Relaxed point defects in MgAl2B28 (P1)

Each is one defect in a periodic cell, named by the atoms that it adds and removes. Nearby atoms may have rearranged, and its site needn't be the most stable one. Unless it was free, the lattice is the bulk crystal's, which may come from another functional.

Mg in place of one B atom (Al12B167Mg7, charge +2, atomic moments summing to 0.7 μB), loosely relaxed in r2SCAN:
186
Lattice="-4.791 3.2463 -10.1653 4.977 -3.421 -10.1658 -11.7068 -6.6665 0.0016" pbc="T T T"
B -1.653 -1.505 -19.723
B -3.091 -2.495 -19.368
B -5.909 -3.93 -18.472
B -7.342 -4.992 -18.147
B -1.211 -1.001 -18.051
B -5.59 -2.19 -18.043
B -3.834 -2.086 -17.787
Mg -9.214 -6.383 -17.55
B -11.89 -6.331 -17.538
B -2.002 0.401 -17.273
B -8.791 -3.99 -17.15
B -4.693 -3.512 -17.212
B 0.354 -1.342 -17.24
B -2.623 -1.228 -16.877
B -1.161 -2.268 -16.824
Al -6.827 -3.948 -16.39
B -12.587 -5.762 -15.99
B -11.126 -6.83 -15.94
B -5.433 -5.779 -15.934
B -6.932 -6.728 -15.553
B -4.955 -4.084 -15.587
B -2.43 -0.043 -15.579
B -9.06 -4.529 -15.517
B -7.205 -1.798 -15.497
B -0.005 -1.792 -15.521
B -1.859 -1.722 -15.232
B -9.92 -6.005 -15.004
B -0.813 -0.365 -14.91
B -8.179 -5.885 -14.7
B -10.663 -4.331 -14.71
B -3.472 -4.331 -14.699
B -3.657 0.785 -14.692
B -6.442 -3.064 -14.576
B 0.746 -3.059 -14.585
B -7.855 -4.146 -14.268
B -0.678 -4.127 -14.266
B -9.367 -3.166 -14.286
B -2.19 -3.161 -14.286
Al -12.876 -4.876 -13.829
Al -5.434 -4.626 -13.635
B -10.576 -5.538 -13.482
B -9.178 -6.551 -13.379
B -3.516 -5.602 -13.386
B -4.645 0.127 -13.354
Al -6.964 -7.387 -13.273
B -4.963 -6.619 -13.05
B -7.888 -5.346 -12.991
B -10.374 -3.828 -12.976
B -3.219 -3.84 -12.977
B -3.405 1.333 -12.993
B -6.036 -2.594 -12.938
B 1.172 -2.637 -12.935
Al -1.297 -0.718 -12.924
B -8.609 -3.693 -12.701
B -1.458 -3.69 -12.703
B -9.465 -8.01 -12.396
B -4.967 -1.292 -12.423
B -9.452 -5.182 -12.162
B -4.952 1.514 -12.157
B -6.4 -5.668 -12.065
B -2.32 -5.168 -12.15
B -11.594 -2.994 -12.131
B -4.46 -2.991 -12.13
B 2.721 -3.026 -12.109
B 0.468 -1.313 -12.072
B -6.792 -1.206 -12.142
B -2.027 1.076 -12.048
B -7.388 -2.85 -11.758
B 1.219 -3.974 -11.668
B -13.137 -3.896 -11.725
B -5.975 -3.933 -11.678
B -0.202 -2.892 -11.726
Mg -11.669 -5.74 -11.372
B -3.013 -7.384 -10.888
B -5.645 -0.733 -10.886
B -8.729 -8.507 -10.784
B -10.141 -7.439 -10.837
B -11.354 -1.814 -10.797
B -4.222 -1.819 -10.814
B -4.531 -8.317 -10.47
B -9.675 -5.704 -10.52
B -2.588 -5.691 -10.539
B -7.164 -1.667 -10.451
B -5.222 0.974 -10.526
B -6.659 -6.175 -10.437
B -4.822 -3.469 -10.426
B 2.358 -3.476 -10.406
B -11.971 -3.446 -10.434
B 0.033 -1.716 -10.397
B -9.287 0.494 -10.42
B -2.144 0.476 -10.409
Mg -2.271 -3.408 -10.217
B -13.793 -3.345 -10.162
B -6.639 -3.357 -10.148
B 0.547 -3.392 -10.115
Mg -9.29 -3.319 -10.145
B -7.509 -7.626 -9.868
B -2.99 -0.971 -9.867
B -10.142 -0.947 -9.855
B -5.756 -7.478 -9.618
B -8.233 -5.971 -9.604
B -1.111 -5.956 -9.599
B 1.597 -2.068 -9.603
B -12.739 -2.036 -9.639
B -5.583 -2.05 -9.641
B -8.385 -0.818 -9.596
B -1.222 -0.845 -9.593
B -3.728 0.705 -9.616
B -11.172 -4.687 -9.505
B -4.03 -4.719 -9.548
B -12.616 -5.749 -9.189
B -5.444 -5.729 -9.222
B -14.129 -4.809 -9.237
B -6.961 -4.814 -9.235
B 0.193 -4.824 -9.215
Al -3.401 -6.53 -8.889
Al -6.076 0.058 -8.922
Al -10.485 -6.499 -8.799
B -6.749 -8.126 -8.278
B -8.266 -7.187 -8.311
B -9.375 -1.459 -8.251
B -2.22 -1.469 -8.251
B -3.731 -0.516 -8.316
B -5.157 -1.574 -7.981
B 2.003 -1.579 -7.978
B -5.483 -6.965 -7.899
B -7.949 -5.437 -7.894
B -10.75 -4.24 -7.879
B -3.596 -4.248 -7.899
B -8.105 -0.301 -7.877
B -0.937 -0.31 -7.892
B -3.402 1.227 -7.903
B -13.359 -5.322 -7.628
B -6.198 -5.324 -7.635
Mg -7.005 -2.986 -7.276
B -9.721 -2.907 -7.328
B -2.572 -2.912 -7.323
Mg 0.126 -3.019 -7.202
B -7.055 -6.755 -7.068
B -11.53 -2.841 -7.075
B -4.376 -2.849 -7.076
B -2.51 -0.091 -7.063
B -9.181 -4.588 -7.046
B -2.032 -4.586 -7.032
B -6.613 -0.561 -6.972
B 0.532 -0.577 -6.979
B -10.706 -5.519 -6.652
B -3.552 -5.516 -6.652
B -12.146 -4.469 -6.704
B -4.99 -4.475 -6.706
Al -9.228 -7.22 -6.213
Al -4.665 -0.575 -6.206
B -3.266 -2.361 -5.766
B -8.96 -3.415 -5.734
B -1.82 -3.411 -5.721
B -7.323 -7.293 -5.439
B -4.768 -3.312 -5.381
B -2.782 -0.641 -5.43
B -9.561 -5.052 -5.349
B -6.883 -1.105 -5.335
B 0.251 -1.106 -5.332
B -11.384 -4.974 -5.108
B -4.236 -4.978 -5.099
B -7.748 -2.572 -4.799
B -0.609 -2.567 -4.788
B -10.307 -3.647 -4.566
B -3.171 -3.642 -4.551
B -6.007 -2.452 -4.523
B -1.317 -0.901 -4.533
B -8.774 -6.309 -4.432
B -10.241 -7.37 -4.103
B -11.758 -6.393 -4.108
Al -3.31 -1.283 -3.521
B -6.991 -3.088 -3.197
B -1.354 -2.178 -3.217
Al -4.847 -3.917 -3.089
B -2.805 -3.211 -2.862
B -8.365 -5.863 -2.8
B -5.715 -1.896 -2.8
B -1.053 -0.418 -2.815
B -10.998 -6.923 -2.547
B -7.282 -4.561 -2.245
B -9.129 -4.439 -2
B -4.223 -2.242 -1.879
B -9.75 -6.069 -1.622
Mg -0.013 -0.007 -0.088

Mg in place of one B atom (Al12B167Mg7, charge +4, atomic moments summing to 0.6 μB), loosely relaxed in r2SCAN:
186
Lattice="-4.791 3.2463 -10.1653 4.977 -3.421 -10.1658 -11.7068 -6.6665 0.0016" pbc="T T T"
B -1.652 -1.469 -19.698
B -3.093 -2.467 -19.373
B -5.9 -3.934 -18.479
B -7.331 -4.999 -18.152
B -5.591 -2.19 -18.048
B -1.215 -0.984 -18.027
B -3.839 -2.073 -17.788
Mg -9.19 -6.381 -17.477
B -11.893 -6.324 -17.475
B -4.685 -3.51 -17.219
B 0.344 -1.338 -17.191
B -2.01 0.407 -17.23
B -8.784 -3.99 -17.145
B -2.625 -1.226 -16.871
B -1.171 -2.267 -16.808
Al -6.817 -3.94 -16.401
B -11.133 -6.831 -15.877
B -12.596 -5.76 -15.902
B -5.426 -5.778 -15.938
B -6.927 -6.728 -15.552
B -4.947 -4.075 -15.592
B -9.051 -4.531 -15.512
B -7.197 -1.796 -15.499
B -0.017 -1.789 -15.467
B -2.426 -0.059 -15.537
B -1.872 -1.73 -15.233
B -9.916 -5.998 -14.97
B -0.826 -0.394 -14.804
B -8.17 -5.879 -14.694
B -10.64 -4.329 -14.698
B -3.479 -4.341 -14.699
B -3.674 0.793 -14.701
B -6.421 -3.061 -14.587
B 0.751 -3.064 -14.594
B -7.832 -4.136 -14.271
B -0.678 -4.122 -14.266
B -9.349 -3.16 -14.28
B -2.208 -3.182 -14.272
Al -12.75 -4.794 -13.793
Al -5.475 -4.674 -13.676
B -9.155 -6.526 -13.368
B -10.591 -5.55 -13.435
B -3.519 -5.608 -13.382
B -4.687 0.165 -13.383
Al -6.968 -7.363 -13.273
Al -2.784 -0.908 -13.269
B -4.956 -6.629 -13.042
B -7.869 -5.332 -12.981
B -10.346 -3.822 -12.973
B -3.211 -3.849 -12.972
B -6.015 -2.608 -12.952
B 1.197 -2.638 -12.973
B -3.418 1.334 -13.009
B -8.583 -3.681 -12.702
B -1.445 -3.697 -12.707
B -9.405 -8.003 -12.414
B -4.936 -1.326 -12.408
B -9.431 -5.16 -12.156
B -6.772 -1.197 -12.158
B -6.384 -5.668 -12.057
B -2.311 -5.169 -12.145
B -11.574 -2.994 -12.138
B -4.44 -3.01 -12.125
B 2.746 -3.024 -12.116
B 0.574 -1.363 -12.078
B -4.96 1.503 -12.144
B -2.084 1.036 -12.027
B -0.21 -2.864 -11.781
B -7.358 -2.843 -11.769
B 1.229 -3.956 -11.689
B -13.092 -3.89 -11.732
B -5.955 -3.941 -11.688
Mg -11.691 -5.783 -11.361
B -10.107 -7.404 -10.851
B -3.007 -7.396 -10.89
B -5.617 -0.721 -10.891
B -8.709 -8.506 -10.788
B -11.341 -1.817 -10.803
B -4.196 -1.823 -10.793
B -4.522 -8.338 -10.471
B -9.667 -5.696 -10.522
B -2.591 -5.704 -10.543
B -7.133 -1.652 -10.462
B -5.206 0.979 -10.521
B -6.65 -6.183 -10.433
B -11.952 -3.452 -10.436
B -4.799 -3.473 -10.426
B 2.362 -3.457 -10.425
B 0.016 -1.669 -10.446
B -9.283 0.504 -10.426
B -2.15 0.472 -10.395
B -13.772 -3.362 -10.166
B -6.615 -3.356 -10.157
B 0.537 -3.365 -10.154
Mg -2.225 -3.456 -10.144
Mg -9.275 -3.319 -10.143
B -7.501 -7.631 -9.859
B -2.982 -0.97 -9.852
B -10.127 -0.946 -9.867
B -5.749 -7.497 -9.612
B -8.224 -5.972 -9.6
B -1.109 -5.961 -9.606
B -12.725 -2.044 -9.641
B -5.569 -2.046 -9.639
B 1.593 -2.046 -9.618
B -8.366 -0.801 -9.607
B -1.217 -0.824 -9.602
B -3.727 0.714 -9.598
B -11.161 -4.695 -9.514
B -4.023 -4.727 -9.549
B -12.606 -5.739 -9.183
B -5.435 -5.736 -9.222
B -14.123 -4.806 -9.231
B -6.95 -4.814 -9.235
B 0.178 -4.81 -9.231
Al -3.395 -6.539 -8.886
Al -6.096 0.062 -8.929
Al -10.45 -6.475 -8.781
B -6.741 -8.134 -8.252
B -8.254 -7.193 -8.308
B -9.36 -1.456 -8.26
B -2.207 -1.469 -8.255
B -3.725 -0.515 -8.307
B -5.153 -1.568 -7.986
B 2.001 -1.583 -7.972
B -5.471 -6.97 -7.895
B -7.939 -5.441 -7.89
B -10.743 -4.238 -7.882
B -3.593 -4.249 -7.9
B -8.101 -0.287 -7.883
B -0.923 -0.306 -7.895
B -3.399 1.234 -7.882
B -13.35 -5.32 -7.621
B -6.187 -5.328 -7.635
Mg -6.991 -2.995 -7.26
Mg 0.089 -2.998 -7.286
B -9.709 -2.906 -7.331
B -2.57 -2.911 -7.325
B -7.039 -6.761 -7.064
B -11.52 -2.842 -7.077
B -4.375 -2.848 -7.08
B -2.495 -0.093 -7.06
B -9.174 -4.589 -7.044
B -2.032 -4.586 -7.036
B -6.611 -0.552 -6.973
B 0.547 -0.577 -6.978
B -3.546 -5.518 -6.652
B -12.137 -4.469 -6.701
B -4.984 -4.477 -6.707
B -10.702 -5.516 -6.648
Al -9.188 -7.166 -6.241
Al -4.654 -0.567 -6.227
B -3.265 -2.358 -5.768
B -8.952 -3.414 -5.735
B -1.82 -3.411 -5.73
B -7.307 -7.288 -5.429
B -4.766 -3.311 -5.385
B -2.776 -0.634 -5.43
B -9.554 -5.046 -5.344
B -6.888 -1.104 -5.342
B 0.256 -1.1 -5.344
B -11.376 -4.975 -5.101
B -4.231 -4.977 -5.1
B -7.746 -2.571 -4.799
B -0.622 -2.56 -4.811
B -10.299 -3.644 -4.564
B -3.169 -3.643 -4.556
B -6.006 -2.447 -4.529
B -1.314 -0.903 -4.532
B -8.768 -6.313 -4.434
B -10.215 -7.376 -4.113
B -11.735 -6.407 -4.112
Al -3.356 -1.315 -3.556
B -6.99 -3.087 -3.2
B -1.377 -2.174 -3.218
Al -4.855 -3.934 -3.095
B -2.803 -3.211 -2.865
B -8.355 -5.86 -2.809
B -5.71 -1.901 -2.805
B -1.033 -0.427 -2.814
B -10.98 -6.933 -2.548
B -7.275 -4.563 -2.249
B -9.121 -4.451 -2.001
B -4.217 -2.24 -1.885
B -9.732 -6.094 -1.629
Mg -11.698 -6.666 -0.021

Al in place of one B atom (Al13B167Mg6, charge +2, atomic moments summing to 1.2 μB), loosely relaxed in r2SCAN:
186
Lattice="-4.791 3.2463 -10.1653 4.977 -3.421 -10.1658 -11.7068 -6.6665 0.0016" pbc="T T T"
B -1.648 -1.477 -19.71
B -3.082 -2.485 -19.389
B -5.903 -3.937 -18.478
B -7.339 -4.998 -18.149
B -5.581 -2.196 -18.055
B -1.217 -0.997 -18.055
B -3.829 -2.087 -17.807
B -11.897 -6.329 -17.482
Mg -9.215 -6.384 -17.443
B -4.679 -3.519 -17.226
B 0.347 -1.333 -17.19
B -2.006 0.394 -17.25
B -8.79 -3.991 -17.143
B -2.624 -1.237 -16.893
B -1.174 -2.277 -16.824
Al -6.82 -3.95 -16.394
B -11.158 -6.831 -15.854
B -12.603 -5.776 -15.928
B -5.435 -5.787 -15.945
B -6.942 -6.735 -15.554
B -4.943 -4.087 -15.601
B -2.436 -0.073 -15.572
B -9.07 -4.519 -15.498
B -7.18 -1.794 -15.508
B -0.044 -1.794 -15.487
B -1.891 -1.751 -15.28
B -9.954 -5.973 -14.919
B -0.876 -0.407 -14.787
B -8.192 -5.871 -14.681
B -3.476 -4.352 -14.707
B -10.63 -4.286 -14.676
B -3.653 0.787 -14.687
B -6.402 -3.061 -14.596
B 0.734 -3.06 -14.586
B -7.819 -4.12 -14.271
B -0.683 -4.131 -14.269
B -2.212 -3.18 -14.29
B -9.322 -3.131 -14.283
Al -12.68 -4.922 -13.78
Al -5.453 -4.656 -13.664
B -3.519 -5.619 -13.391
B -4.627 0.142 -13.351
Al -6.991 -7.345 -13.278
B -9.188 -6.487 -13.34
B -10.64 -5.466 -13.348
Al -2.369 -0.714 -13.203
B -4.963 -6.633 -13.049
B -7.867 -5.315 -12.973
B -3.215 -3.861 -12.981
B -10.302 -3.751 -12.974
B -5.996 -2.595 -12.953
B 1.152 -2.613 -12.954
B -3.4 1.347 -12.962
B -8.552 -3.65 -12.706
B -1.456 -3.699 -12.712
B -9.463 -7.985 -12.402
B -4.912 -1.318 -12.403
B -2.315 -5.179 -12.154
B -9.416 -5.106 -12.157
B -6.756 -1.195 -12.154
B -6.383 -5.663 -12.06
B -11.567 -2.972 -12.136
B -4.435 -3.012 -12.124
B 2.715 -3.009 -12.122
B 0.45 -1.295 -12.087
B -4.953 1.504 -12.143
B -2.027 1.101 -11.985
B -0.222 -2.871 -11.76
B -7.34 -2.832 -11.775
B -13.091 -3.893 -11.726
B -5.945 -3.935 -11.685
B 1.207 -3.948 -11.686
Al -11.683 -5.843 -11.498
B -10.152 -7.42 -10.852
B -3.016 -7.39 -10.887
B -5.614 -0.722 -10.886
B -8.736 -8.504 -10.787
B -11.353 -1.811 -10.797
B -4.198 -1.826 -10.795
B -4.528 -8.331 -10.466
B -9.725 -5.69 -10.54
B -2.59 -5.702 -10.542
B -7.133 -1.657 -10.463
B -5.203 0.976 -10.525
B -6.664 -6.181 -10.438
B -4.802 -3.472 -10.424
B 2.355 -3.469 -10.421
B -11.961 -3.447 -10.445
B 0.002 -1.704 -10.423
B -9.281 0.495 -10.432
B -2.155 0.476 -10.39
B -13.773 -3.356 -10.16
B -6.618 -3.355 -10.158
Mg -2.238 -3.438 -10.201
Mg -9.289 -3.298 -10.208
B 0.539 -3.38 -10.141
B -7.519 -7.631 -9.864
B -2.987 -0.969 -9.852
B -10.134 -0.946 -9.868
B -5.762 -7.492 -9.613
B -8.248 -5.974 -9.605
B -1.107 -5.96 -9.608
B -11.185 -4.732 -9.574
B 1.58 -2.05 -9.613
B -12.733 -2.039 -9.636
B -5.568 -2.048 -9.636
B -8.372 -0.814 -9.615
B -1.227 -0.844 -9.591
B -3.734 0.717 -9.588
B -4.025 -4.727 -9.548
B -12.611 -5.761 -9.203
B -5.446 -5.734 -9.223
B -14.122 -4.809 -9.225
B -6.965 -4.815 -9.242
B 0.191 -4.824 -9.234
Al -3.404 -6.54 -8.888
Al -6.061 0.088 -8.913
Al -10.451 -6.489 -8.771
B -6.752 -8.134 -8.256
B -8.266 -7.192 -8.304
B -9.366 -1.464 -8.267
B -2.214 -1.469 -8.251
B -3.727 -0.512 -8.303
B -5.153 -1.572 -7.981
B 1.999 -1.588 -7.973
B -5.484 -6.968 -7.895
B -7.949 -5.442 -7.895
B -10.756 -4.256 -7.899
B -3.587 -4.249 -7.902
B -8.095 -0.304 -7.896
B -0.925 -0.315 -7.894
B -3.398 1.235 -7.877
B -13.352 -5.325 -7.626
B -6.194 -5.327 -7.635
Mg -6.998 -2.987 -7.276
Mg 0.126 -3.023 -7.254
B -9.722 -2.918 -7.344
B -2.562 -2.91 -7.328
B -7.053 -6.76 -7.057
B -9.185 -4.597 -7.052
B -11.531 -2.852 -7.086
B -4.366 -2.849 -7.08
B -2.497 -0.092 -7.057
B -2.02 -4.585 -7.044
B -6.607 -0.568 -6.983
B 0.542 -0.587 -6.971
B -10.702 -5.531 -6.652
B -3.537 -5.517 -6.658
B -12.142 -4.48 -6.708
B -4.977 -4.475 -6.709
Al -9.208 -7.241 -6.191
Al -4.658 -0.562 -6.212
B -3.252 -2.358 -5.769
B -8.962 -3.424 -5.742
B -1.804 -3.41 -5.731
B -7.312 -7.295 -5.416
B -4.751 -3.31 -5.386
B -2.768 -0.642 -5.428
B -9.553 -5.064 -5.345
B -6.884 -1.114 -5.345
B 0.265 -1.107 -5.326
B -11.381 -4.984 -5.105
B -4.206 -4.969 -5.107
B -7.745 -2.584 -4.807
B -0.597 -2.573 -4.789
B -10.307 -3.655 -4.57
B -3.15 -3.641 -4.56
B -6.003 -2.458 -4.529
B -1.305 -0.913 -4.525
B -8.764 -6.344 -4.416
B -10.207 -7.378 -4.094
B -11.735 -6.41 -4.105
Al -3.32 -1.279 -3.526
B -6.989 -3.098 -3.201
B -1.353 -2.185 -3.21
Al -4.838 -3.932 -3.106
B -2.792 -3.21 -2.87
B -8.354 -5.869 -2.807
B -5.713 -1.906 -2.808
B -1.044 -0.424 -2.809
B -10.985 -6.927 -2.539
B -7.286 -4.56 -2.244
B -9.126 -4.452 -2
B -4.218 -2.241 -1.89
B -9.733 -6.084 -1.621
Mg -0.008 -0.005 -0.035

Al in place of one B atom (Al13B167Mg6, charge +4), loosely relaxed in r2SCAN:
186
Lattice="-4.791 3.2463 -10.1653 4.977 -3.421 -10.1658 -11.7068 -6.6665 0.0016" pbc="T T T"
B -1.653 -1.471 -19.706
B -3.097 -2.466 -19.385
B -5.905 -3.932 -18.483
B -7.337 -5.004 -18.154
B -5.594 -2.189 -18.054
B -1.22 -0.986 -18.027
B -3.844 -2.072 -17.805
B -11.894 -6.325 -17.463
Mg -9.198 -6.389 -17.444
B -4.687 -3.51 -17.226
B 0.341 -1.338 -17.19
B -2.017 0.401 -17.24
B -8.794 -4.002 -17.129
B -2.638 -1.229 -16.893
B -1.184 -2.274 -16.818
Al -6.819 -3.94 -16.402
B -12.613 -5.772 -15.899
B -5.431 -5.783 -15.947
B -11.154 -6.844 -15.845
B -6.933 -6.735 -15.558
B -4.948 -4.082 -15.6
B -2.456 -0.069 -15.558
B -9.075 -4.552 -15.489
B -7.198 -1.798 -15.495
B -0.043 -1.795 -15.471
B -1.907 -1.748 -15.265
B -9.935 -6.022 -14.912
B -0.894 -0.415 -14.815
B -8.172 -5.886 -14.681
B -3.483 -4.348 -14.705
B -3.681 0.798 -14.691
B -10.655 -4.363 -14.648
B -6.423 -3.065 -14.591
B 0.747 -3.049 -14.593
B -7.83 -4.136 -14.267
B -0.681 -4.114 -14.27
B -9.354 -3.171 -14.268
B -2.221 -3.183 -14.287
Al -12.758 -4.844 -13.799
Al -5.472 -4.672 -13.675
B -3.518 -5.61 -13.386
B -4.675 0.17 -13.365
Al -6.967 -7.368 -13.264
B -9.118 -6.52 -13.334
B -10.6 -5.609 -13.323
Al -2.711 -0.852 -13.299
B -4.952 -6.635 -13.046
B -7.844 -5.321 -12.972
B -10.33 -3.823 -12.954
B -3.214 -3.849 -12.98
B -6.011 -2.605 -12.954
B 1.192 -2.584 -12.972
B -3.416 1.354 -12.959
B -8.569 -3.678 -12.694
B -1.447 -3.673 -12.717
B -9.376 -7.991 -12.383
B -4.924 -1.325 -12.409
B -6.766 -1.193 -12.159
B -6.369 -5.667 -12.054
B -2.311 -5.161 -12.148
B -9.397 -5.148 -12.14
B -11.561 -2.986 -12.14
B -4.438 -3.011 -12.128
B 2.74 -3.008 -12.115
B 0.583 -1.224 -12.112
B -2.027 0.996 -12.07
B -4.969 1.515 -12.141
B -7.349 -2.839 -11.771
B -0.207 -2.799 -11.805
B -13.077 -3.89 -11.741
B -5.946 -3.94 -11.686
B 1.217 -3.917 -11.701
Al -11.675 -5.792 -11.38
B -3.006 -7.4 -10.891
B -5.611 -0.721 -10.894
B -8.7 -8.512 -10.768
B -10.092 -7.401 -10.837
B -11.339 -1.817 -10.803
B -4.194 -1.827 -10.796
B -4.52 -8.344 -10.471
B -9.687 -5.688 -10.52
B -2.596 -5.706 -10.546
B -11.952 -3.455 -10.453
B -7.13 -1.651 -10.464
B 0.03 -1.653 -10.453
B -5.209 0.979 -10.519
B -6.651 -6.187 -10.431
B -4.796 -3.473 -10.426
B 2.362 -3.455 -10.423
B -9.287 0.51 -10.436
B -2.133 0.456 -10.407
Mg -2.224 -3.453 -10.176
B -13.768 -3.37 -10.175
B -6.611 -3.356 -10.157
Mg -9.244 -3.289 -10.151
B 0.534 -3.348 -10.167
B -2.978 -0.976 -9.861
B -10.131 -0.941 -9.872
B -7.498 -7.637 -9.848
B -5.748 -7.501 -9.606
B -8.225 -5.976 -9.59
B -1.114 -5.959 -9.61
B -11.166 -4.725 -9.561
B -12.727 -2.049 -9.642
B -5.564 -2.049 -9.641
B 1.593 -2.038 -9.615
B -8.37 -0.799 -9.616
B -1.213 -0.839 -9.601
B -3.725 0.714 -9.611
B -4.022 -4.73 -9.548
B -12.605 -5.761 -9.204
B -5.437 -5.737 -9.219
B -14.117 -4.813 -9.246
B -6.952 -4.815 -9.233
B 0.171 -4.804 -9.245
Al -3.399 -6.541 -8.883
Al -6.102 0.059 -8.934
Al -10.423 -6.479 -8.753
B -8.252 -7.197 -8.296
B -9.366 -1.454 -8.268
B -2.207 -1.476 -8.257
B -3.722 -0.516 -8.316
B -6.738 -8.137 -8.242
B -5.152 -1.568 -7.988
B 2.001 -1.587 -7.966
B -5.473 -6.969 -7.888
B -7.939 -5.444 -7.886
B -3.595 -4.255 -7.897
B -10.749 -4.248 -7.897
B -8.104 -0.288 -7.893
B -0.919 -0.315 -7.9
B -3.397 1.234 -7.889
B -13.349 -5.323 -7.635
B -6.188 -5.329 -7.63
Mg 0.079 -3.003 -7.286
B -9.714 -2.91 -7.345
B -2.571 -2.916 -7.324
Mg -6.979 -2.996 -7.244
B -7.037 -6.764 -7.051
B -9.177 -4.593 -7.052
B -11.524 -2.849 -7.087
B -4.373 -2.85 -7.08
B -2.491 -0.095 -7.069
B -2.035 -4.591 -7.034
B -6.612 -0.556 -6.982
B 0.544 -0.584 -6.973
B -10.703 -5.525 -6.654
B -12.139 -4.476 -6.713
B -4.985 -4.478 -6.702
B -3.551 -5.522 -6.645
Al -9.199 -7.197 -6.216
Al -4.656 -0.56 -6.226
B -3.265 -2.358 -5.769
B -8.956 -3.418 -5.741
B -1.821 -3.413 -5.725
B -7.307 -7.298 -5.413
B -9.555 -5.053 -5.351
B -4.765 -3.309 -5.383
B -2.777 -0.631 -5.435
B -6.889 -1.105 -5.347
B 0.254 -1.101 -5.334
B -11.378 -4.981 -5.109
B -4.236 -4.982 -5.094
B -7.746 -2.574 -4.803
B -0.624 -2.559 -4.801
B -10.303 -3.651 -4.571
B -3.169 -3.643 -4.553
B -6.005 -2.443 -4.529
B -1.317 -0.9 -4.529
B -8.769 -6.321 -4.428
B -10.217 -7.376 -4.099
B -11.737 -6.405 -4.11
Al -3.349 -1.289 -3.547
B -6.987 -3.082 -3.197
B -1.378 -2.169 -3.212
Al -4.851 -3.913 -3.092
B -2.803 -3.203 -2.864
B -8.346 -5.866 -2.815
B -5.712 -1.886 -2.807
B -1.043 -0.42 -2.812
B -10.988 -6.926 -2.542
B -7.27 -4.56 -2.25
B -9.116 -4.457 -2.004
B -4.22 -2.215 -1.886
B -9.729 -6.096 -1.629
Mg -11.705 -6.666 -0.033
